Relaxed structures: amorphous Ge52Ta30Hf18 oxide

A learned potential made each cell by melting and quenching, and DFT then relaxed it at 0 K.

A cell of the glass, with its volume free (Ge17Hf6O71Ta10), relaxed in r2SCAN+rVV10:
104
Lattice="11.3837 0 0 0 11.3837 0 0 0 11.3837" pbc="T T T"
O 1.016 3.981 0.242
O 3.986 1.424 0.405
O 9.365 4.717 0.466
Ge 9.757 8.19 0.457
Hf 6.419 9.609 0.614
Ta 1.258 6.081 0.781
O 2.269 7.713 0.755
O 4.405 9.9 0.929
O 6.796 0.195 0.951
O 9.67 0.746 1.172
O 7.769 2.861 1.256
Hf 11.216 10.887 1.48
O 1.21 1.165 1.56
Ge 8.042 1.169 1.645
Ge 0.829 2.883 1.639
O 8.779 7.055 1.562
Ge 9.589 5.578 1.985
O 10.245 8.993 2
Ta 3.424 1.403 2.149
O 2.433 5.512 2.137
O 11.309 6.003 2.072
O 7.467 9.361 2.347
O 2.487 3.074 2.406
O 10.744 3.137 2.463
O 5.048 1.96 2.877
O 1.029 10.063 2.901
Ge 8.951 9.269 3.206
O 3.185 11.279 3.185
O 7.713 1.071 3.434
O 9.849 10.865 3.406
O 9.296 4.934 3.569
O 4.62 5 3.618
Ta 2.714 4.658 3.872
Ge 6.354 1.944 4.077
Ge 10.559 3.838 4.219
O 0.9 4.222 4.211
O 6.909 3.531 4.449
O 7.032 6.176 4.458
Ta 1.891 10.519 4.487
O 9.053 8.237 4.617
Ge 10.141 0.553 4.798
Ge 5.896 4.906 4.772
O 10.027 2.273 4.905
O 3.284 3.033 4.861
O 2.611 6.116 5.086
O 0.44 0.145 5.155
O 2.122 8.853 5.317
Ge 7.842 7.296 5.497
O 5.577 1.404 5.578
O 3.054 0.146 5.695
Ge 3.837 1.671 5.768
O 6.483 8.375 5.796
O 10.403 4.719 5.88
O 9.06 11.158 5.885
Ge 2.491 7.407 6.213
O 5.16 4.84 6.41
O 8.252 3.526 6.953
O 8.486 6.553 6.977
O 4.009 7.531 7.069
Ge 5.503 8.436 7.207
O 3.338 2.196 7.396
O 1.204 7.129 7.369
Ta 9.705 4.704 7.549
O 5.222 10.143 7.458
Ge 8.918 10.916 7.599
O 2.403 4.69 7.831
O 8.271 9.335 7.753
O 7.639 0.714 7.934
Ta 4.212 4.452 8.033
Ta 7.459 2.504 8.319
O 1.871 10.891 8.296
O 5.662 3.068 8.407
O 11.176 3.867 8.371
O 10.297 11.369 8.538
Ge 2.673 0.992 8.57
O 6.412 7.743 8.602
O 10.113 6.231 8.784
Hf 8.61 7.742 8.847
O 10.573 8.662 8.833
Ta 0.473 7.195 9.109
O 4.698 5.821 9.199
Ge 5.086 10.489 9.162
O 4.338 0.723 9.302
O 8.721 3.683 9.32
Hf 1.457 3.815 9.47
Hf 0.301 10.298 9.504
O 1.509 1.819 9.572
O 3.556 3.499 9.749
O 1.536 8.6 9.744
O 3.9 9.305 9.682
O 7.522 5.891 10.037
O 1.499 5.842 10.13
Ge 5.955 6.698 10.065
O 6.484 10.328 10.105
O 7.125 2.163 10.249
Hf 5.091 2.492 10.54
O 8.383 8.504 10.755
Ta 7.805 3.981 11.065
O 11.07 7.165 11.159
O 10.632 9.866 11.206
O 5.895 4.191 11.253
Ta 2.943 9.274 11.312
O 1.635 10.613 11.338
O 5.595 7.719 11.38

A cell of the glass, with its volume free (Ge17Hf6O71Ta10), relaxed in r2SCAN+rVV10:
104
Lattice="11.4047 0 0 0 11.4047 0 0 0 11.4047" pbc="T T T"
O 1.072 6.306 0.148
Hf 8.229 6.528 0.225
O 5.425 10.232 0.272
Ta 2.214 4.829 0.546
Ge 5.871 0.532 0.64
Ta 8.345 2.951 0.62
O 3.792 5.81 0.777
O 11.139 8.666 0.762
Ge 11.353 6.982 1.295
O 2.678 9.152 1.26
Ge 8.429 10.087 1.327
O 0.485 11.335 1.253
O 7.977 8.398 1.417
Hf 5.31 4.597 1.494
O 9.814 6.28 1.512
O 0.701 4.151 1.638
O 3.266 3.524 1.742
O 6.915 3.344 1.767
O 6.633 6.108 1.789
O 4.897 1.322 1.862
O 9.782 2.981 1.858
O 7.197 11.232 1.876
O 5.053 8.719 2.603
O 9.538 10.58 2.674
O 0.927 7.183 2.751
Ge 11.228 11.191 2.841
Ge 3.467 9.329 2.851
Ta 11.236 3.291 3.063
Hf 6.733 7.746 3.064
O 3.306 10.976 3.353
Ge 4.562 0.803 3.49
O 0.048 1.425 3.477
Ge 3.18 3.535 3.525
O 4.576 4.68 3.556
O 8.652 1.363 3.706
O 0.558 9.853 3.701
O 7.573 9.315 3.905
O 1.526 3.785 4.042
Ta 7.799 11.174 4.222
O 5.947 0.169 4.305
O 3.73 2.08 4.326
O 9.932 4.133 4.285
O 7.786 6.324 4.317
O 2.86 8.415 4.289
O 6.616 3.193 4.44
Ta 0.63 8.03 4.44
O 10.374 7.117 4.46
O 5.423 7.01 4.626
Hf 6.178 4.985 4.984
Hf 8.393 2.717 5.136
Ta 9.305 5.818 5.397
Ge 4.242 8.01 5.405
O 1.454 6.729 5.599
O 9.155 10.642 5.584
O 5.05 9.507 5.826
O 7.537 1.074 6.051
O 7.99 4.561 6.104
O 11.357 8.907 6.097
O 4.945 4.808 6.479
O 11.038 4.901 6.46
O 9.848 2.314 6.566
O 1.46 2.675 6.81
O 3.636 7.352 6.898
Ta 10.35 10.2 6.943
O 9.204 6.808 7.015
Ge 11.194 3.176 7.132
Ge 0.92 5.988 7.071
O 0.409 11.254 7.357
Ge 3.986 5.738 7.537
Ge 5.159 9.836 7.561
O 2.326 5.1 7.719
Ge 7.487 0.849 7.774
O 3.547 10.292 7.983
O 6.207 11.119 8.089
O 5.891 8.409 8.262
O 9.038 0.218 8.432
O 0.259 6.91 8.363
O 9.76 9.106 8.357
O 4.086 3.056 8.525
Ge 9.965 7.369 8.525
O 6.969 2.319 8.552
Ta 2.12 3.018 8.632
Hf 1.833 10.811 8.716
O 0.174 3.562 8.801
O 4.693 5.915 9.093
O 2.054 1.307 9.206
Ge 5.328 7.461 9.636
Ta 5.451 2.54 9.748
O 1.145 9.141 9.65
O 9.392 6.956 10.074
O 11.288 11.186 10.116
Ge 9.621 0.333 10.156
O 3.921 8.28 10.285
O 2.279 3.935 10.36
O 4.724 1.084 10.584
O 6.617 7.138 10.666
O 9.529 1.912 10.783
O 2.6 10.792 10.805
O 5.43 3.894 10.983
O 8.853 10.438 11.077
O 7.044 1.579 11.2
O 8.305 4.56 11.157
Ge 3.838 9.656 11.312
Ta 0.815 9.947 11.335

A cell of the glass, with its volume free (Ge17Hf6O71Ta10), relaxed in r2SCAN+rVV10:
104
Lattice="11.6968 0 0 0 11.6968 0 0 0 11.6968" pbc="T T T"
O 3.895 4.104 0.474
O 9.709 10.025 0.544
Hf 4.748 2.327 0.604
Ge 10.27 8.382 0.61
O 0.437 5.5 0.811
O 8.851 7.414 0.866
Hf 8.067 2.853 1.012
O 8.693 0.827 1.131
O 8.575 4.745 1.195
O 0.71 10.783 1.226
O 6.277 3.366 1.889
O 11.462 8.233 1.896
Ta 8.385 6.31 2.313
O 4.491 1.47 2.378
Ge 0.106 5.048 2.431
O 6.439 6.19 2.382
Ge 0.26 9.784 2.613
Ge 9.417 0.845 2.719
O 11.119 0.714 2.917
O 8.953 2.585 2.934
O 11.526 3.409 2.985
Ge 6.254 4.604 3.143
O 10.179 5.565 3.052
O 1.291 6 3.289
O 1.691 9.566 3.641
O 8.807 7.659 3.668
O 10.588 9.943 3.749
O 8.421 0.064 3.944
O 2.382 2.292 3.933
O 7.868 4.879 3.902
Ta 4.067 1.548 4.152
Hf 0.468 1.806 4.243
Hf 9.647 3.971 4.343
O 5.212 3.919 4.363
O 3.594 11.49 4.461
Ge 10.026 8.498 4.598
O 5.961 1.355 4.931
Ge 0.806 6.24 4.953
Ge 2.127 10.622 4.983
O 0.915 0.122 5.174
Ge 7.669 0.926 5.242
O 11.587 4.734 5.227
O 11.429 7.603 5.188
O 10.596 2.417 5.376
O 7.883 2.72 5.479
O 2.209 6.205 5.954
O 4.084 2.513 6.06
Ta 6.056 3.177 6.098
O 9.224 9.006 6.082
O 9.506 4.679 6.421
O 2.644 10.045 6.548
O 1.281 2.589 6.592
O 8.019 0.187 6.742
O 6.673 4.869 6.696
Ta 11.323 3.598 6.919
O 5.363 11.203 6.951
Ge 2.885 2.517 7.373
Ge 8.218 5.209 7.494
O 6.202 2.288 7.741
O 0.45 4.932 7.855
Hf 2.228 5.889 7.902
Ta 8.946 8.689 7.914
Ta 3.898 10.503 7.941
O 8.367 6.887 7.957
O 7.305 9.625 7.97
Ge 6.861 11.341 8.021
O 3.03 0.998 8.241
O 3.235 3.994 8.212
O 1.564 7.675 8.341
O 10.803 8.575 8.285
O 10.475 2.736 8.363
O 4.333 8.796 8.513
O 8.316 4.148 8.873
O 3.928 6.281 8.947
O 5.458 11.241 9.302
O 7.801 0.594 9.366
Hf 7.05 2.665 9.559
Ta 0.49 8.55 9.632
O 3.012 10.758 9.649
O 9.076 9.852 9.658
Ge 10.105 3.539 9.901
O 5.693 4.128 9.872
O 10.579 5.261 10.044
O 1.921 5.158 10.147
O 0.449 10.343 10.066
Ge 3.06 0.778 10.174
Ta 3.881 7.863 10.237
Ta 3.967 4.688 10.344
O 3.763 2.404 10.418
O 8.79 2.786 10.789
O 2.149 8.203 10.772
O 10.473 0.512 10.925
O 11.549 3.122 10.935
Ge 0.396 4.801 10.919
O 11.077 7.733 10.901
Ta 8.823 11.175 10.907
Ge 5.454 10.757 11.019
O 1.595 1.002 11.115
O 4.938 9.114 11.216
O 4.418 6.375 11.267
Ge 0.328 11.541 11.366
O 6.54 2.094 11.459
O 4.31 0.293 11.601
O 7.058 10.84 11.639

A cell of the glass, with its volume free (Ge17Hf5O69Ta10), relaxed in r2SCAN+rVV10:
101
Lattice="11.1544 0 0 0 11.1544 0 0 0 11.1544" pbc="T T T"
Ge 11.151 1 0.012
O 3.431 0.208 0.299
Ge 2.947 2.02 0.26
O 6.291 0.573 0.421
Ge 5.03 10.582 0.667
Ta 1.662 6.948 0.751
O 1.375 9.041 0.834
O 10.952 7.211 0.915
O 1.383 1.593 0.951
O 4.018 7.148 1.01
Ge 10.645 8.982 1.034
O 6.012 3.683 1.1
O 8.537 4.626 1.112
O 10.705 10.876 1.221
O 3.276 3.249 1.52
Hf 7.477 2.301 1.819
O 4.676 9.795 2.136
O 6.61 7.874 2.212
O 9.227 1.52 2.266
Ge 4.699 3.853 2.28
O 11.132 4.602 2.466
O 2.066 6.458 2.536
Ge 5.015 7.255 2.479
O 9.762 9.142 2.566
Ge 9.808 11.079 2.846
O 6.462 1.112 2.947
Ta 9.264 4.878 2.899
O 5.085 5.52 2.878
O 9.114 6.647 3.147
O 7.637 3.858 3.386
Ge 1.222 5.262 3.489
Hf 7.974 8.3 3.674
O 8.331 10.5 3.732
O 0.107 0.309 3.791
O 5.072 3.287 3.879
O 4.131 7.951 3.853
Ge 4.48 9.677 3.898
O 2.428 4.203 4.087
O 3.135 10.808 4.135
O 1.145 8.83 4.228
Ge 6.926 0.309 4.441
O 6.18 9.724 4.413
Ge 1.405 10.554 4.481
O 6.903 6.504 4.568
O 9.948 4.311 4.738
Ta 6.152 4.829 4.688
O 0.53 6.179 4.913
O 8.167 1.228 5.403
O 5.545 0.769 5.462
O 8.74 8.423 5.475
Ge 1.102 7.722 5.572
O 4.549 5.17 5.652
O 3.189 2.026 5.761
Ta 3.132 3.883 5.903
O 6.931 3.846 6.149
O 1.298 10.955 6.162
Ta 10.64 4.654 6.431
O 2.642 7.445 6.357
Ge 7.925 2.496 6.53
O 1.365 4.303 6.485
O 4.144 9.872 6.555
Ta 4.165 0.682 6.756
O 9.583 6.091 6.939
Ge 9.458 7.853 6.909
O 0.042 8.195 6.86
O 9.533 3.181 6.99
Ge 3.378 8.586 7.46
O 3.75 3.739 7.721
Ta 0.951 0.197 7.991
O 5.334 1.275 8.032
O 10.347 10.459 8.016
O 2.816 0.683 8.195
O 0.156 1.811 8.237
O 7.877 1.955 8.218
O 8.638 8.441 8.314
O 4.537 7.698 8.437
O 2.145 9.383 8.463
O 11.051 4.394 8.656
Hf 9.571 2.754 9.111
Ta 9.005 10.077 9.285
O 7.297 10.787 9.319
Ge 4.223 3.708 9.373
O 6.05 3.766 9.399
O 8.616 4.59 9.447
Hf 6.444 1.477 9.678
O 2.364 3.105 9.969
Ge 0.858 4.016 10.047
O 3.935 5.351 9.993
O 9.666 0.784 10.125
O 1.001 11.059 10.053
Ta 4.623 7.071 10.241
O 2.593 7.638 10.302
O 4.482 2.221 10.394
Hf 2.512 9.724 10.434
O 6.353 6.333 10.604
O 4.631 9.31 10.605
Ta 7.308 4.604 10.7
O 7.83 2.557 10.83
O 10.826 2.887 10.786
O 9.57 9.149 10.804
O 1.322 5.32 11.084

A cell of the glass, with its volume free (Ge17Hf6O71Ta10), relaxed in r2SCAN+rVV10:
104
Lattice="11.3424 0 0 0 11.3424 0 0 0 11.3424" pbc="T T T"
O 3.363 9.407 0.203
O 0.54 5.584 0.26
Ge 10.505 9.003 0.293
Ta 1.07 1.68 0.374
O 5.751 6.376 0.525
O 0.809 9.329 0.48
O 5.857 9.96 0.451
O 9.438 10.38 0.65
O 9.541 4.013 0.929
Ta 6.434 2.04 1.047
Ta 10.237 5.746 1.093
O 6.958 3.968 1.161
Hf 6.374 8.195 1.251
O 10.256 7.745 1.547
Ta 2.132 10.231 1.475
O 0.288 2.879 1.721
O 7.304 0.603 1.754
O 2.761 2.569 1.769
O 1.012 0.347 1.89
O 3.851 11.307 2.039
O 8.25 6.248 2.102
O 5.32 2.43 2.487
O 4.852 7.973 2.55
O 7.773 8.842 2.636
Hf 8.607 10.737 2.584
Ge 7.482 4.768 2.683
Ge 3.815 1.537 2.867
Ge 1.483 3.163 2.98
O 10.357 5.632 3.043
O 2.381 9.155 3.001
O 8.336 3.424 3.444
O 1.751 4.89 3.384
O 9.873 0.859 3.452
Hf 9.328 7.686 3.467
O 6.57 5.574 3.938
O 9.839 9.653 3.867
Ge 9.716 2.521 4.021
Ta 3.932 8.653 4.033
O 2.407 2.046 4.116
O 11.246 3.396 4.23
Ge 0.33 5.436 4.247
O 0.328 7.301 4.293
O 5.302 9.844 4.428
O 7.604 11.331 4.383
O 4.639 1.119 4.54
O 4.164 4.203 4.49
Ge 5.958 0.005 5.01
Ge 5.144 5.504 4.962
O 4.294 7.041 5.04
O 9.345 7.327 5.424
Hf 9.634 11.033 5.457
O 2.838 9.163 5.61
O 9.222 1.973 5.66
Hf 3.545 2.703 5.755
Ge 11.02 7.653 5.945
O 11.284 5.441 6.019
O 5.471 3.079 6.32
O 10.943 9.435 6.295
O 2.401 4.098 6.567
O 8.449 10.109 6.648
O 11.034 0.501 6.727
O 5.747 5.748 6.704
O 6.063 0.084 6.75
O 0.972 7.416 7.122
Ge 2.321 8.566 7.135
O 6.099 8.732 7.123
O 3.543 1.389 7.283
O 7.979 3.887 7.345
Ge 0.934 4.584 7.288
O 11.286 3.153 7.416
Ta 9.465 2.711 7.491
Ge 5.222 7.285 7.522
Ge 0.148 10.478 7.726
Ta 6.106 3.737 7.892
O 3.535 7.546 7.858
Ge 7.594 9.308 7.908
Ge 4.986 0.749 7.972
O 1.773 9.942 8.107
O 8.322 7.683 8.3
O 8.901 1.25 8.399
O 5.99 2.03 8.695
O 4.584 4.489 8.763
O 1.037 5.37 8.847
O 5.636 7.033 9.24
O 10.544 10.509 9.172
O 4.676 10.865 9.189
O 9.593 3.62 9.33
O 7.722 10.294 9.343
O 6.779 4.506 9.907
Ge 8.736 7.47 9.97
Hf 9.142 0.218 10.094
O 10.376 8.076 10.173
Ta 5.074 5.627 10.313
Ge 1.673 4.868 10.402
O 1.632 3.151 10.562
Ta 8.441 3.874 10.695
O 3.219 5.587 10.789
O 9.065 5.879 10.751
O 10.828 1.217 10.884
O 7.977 2.012 10.938
Ta 4.403 10.907 11.06
O 2.504 0.419 11.175
O 7.781 8.17 11.183
O 5.14 1.405 11.261

A cell of the glass, with its volume free (Ge17Hf6O71Ta10), relaxed in r2SCAN+rVV10:
104
Lattice="11.5004 0 0 0 11.5004 0 0 0 11.5004" pbc="T T T"
O 6.192 6.752 0.307
O 6.92 10.098 0.326
O 3.595 4.577 0.427
Ge 5.248 9.551 0.413
O 4.128 10.917 0.363
O 9.331 3.71 0.503
O 0.447 4.204 0.462
O 0.405 10.177 0.522
Ta 11.244 8.263 0.649
O 4.461 2.103 0.699
O 9.495 8.917 0.725
O 6.388 4.159 0.979
O 10.878 1.16 1.444
Ge 4.643 3.687 1.558
Hf 10.476 5.155 1.563
O 8.516 5.966 1.639
O 0.435 6.771 1.612
Hf 3.423 0.868 1.876
O 4.939 8.719 1.878
Ta 6.752 6.004 2.018
O 1.789 1.871 2.3
O 0.061 8.917 2.601
O 4.794 5.174 2.681
O 2.468 10.466 2.67
O 10.728 3.678 2.871
O 4.844 11.315 3.043
Ta 0.028 2.072 3.066
O 4.308 2.547 3.099
O 2.814 7.527 3.061
O 1.653 5.153 3.319
O 7.229 4.485 3.372
O 6.718 7.288 3.424
Hf 3.93 9.221 3.446
O 10.498 6.137 3.507
Ge 0.896 10.182 3.488
O 7.911 11.116 3.503
Hf 0.87 7.169 3.665
O 9.98 1.395 4.018
O 0.766 0.311 4.092
Ge 6.267 11.167 4.081
Hf 3.652 6.025 4.242
O 5.753 9.559 4.554
Ge 9.243 11.467 4.636
O 0.992 2.754 4.739
O 10.37 10.136 4.745
O 1.376 9.086 4.793
Ge 4.155 2.722 4.879
Ge 1.326 4.552 4.979
O 4.304 7.829 4.98
Ge 6.118 7.732 5.065
Ta 7.085 4.512 5.162
Ge 10.171 5.925 5.233
O 3.155 4.163 5.263
O 6.083 0.847 5.353
O 5.717 5.928 5.417
O 1.922 6.315 5.37
O 3.358 1.33 5.549
O 10.983 7.497 5.489
O 5.599 3.315 5.609
O 8.503 5.743 5.598
Hf 1.422 1.099 5.842
O 8.133 3.013 5.799
O 11.255 4.706 5.852
O 8.591 0.268 6.251
O 7.22 8.231 6.328
Ta 11.282 9.245 6.324
Ge 7.375 1.549 6.364
O 0.708 10.941 6.714
O 0.31 2.043 7.248
O 9.717 9.214 7.33
O 0.913 8.526 7.733
O 6.876 1.873 7.978
O 9.207 6.657 7.995
Ta 8.069 8.291 8.034
Ge 0.686 1.112 8.623
O 2.449 1.061 8.681
O 6.576 7.296 8.827
O 7.703 9.94 9.024
Ge 1.133 9.375 9.202
Ge 5.959 2.067 9.427
O 4.852 3.414 9.388
O 10.769 4.687 9.359
O 0.262 11.009 9.379
O 2.076 4.016 9.548
O 2.779 9.92 9.472
O 5.042 0.583 9.584
O 4.177 6.05 9.668
Ta 9.439 5.994 9.747
O 8.86 8.025 9.961
Ta 3.308 0.09 10.123
O 0.061 2.017 10.068
O 7.87 5.009 10.123
Ge 3.666 4.448 10.194
Ge 5.51 7.053 10.19
Ge 0.494 3.842 10.313
O 0.575 8.264 10.404
O 4.879 8.68 10.462
O 7.204 2.214 10.65
Ta 8.452 9.777 10.796
O 9.615 11.267 10.856
O 10.34 6.539 11.333
Ta 11.394 0.325 11.414
O 1.994 0.692 11.381
Ge 7.75 3.706 11.376
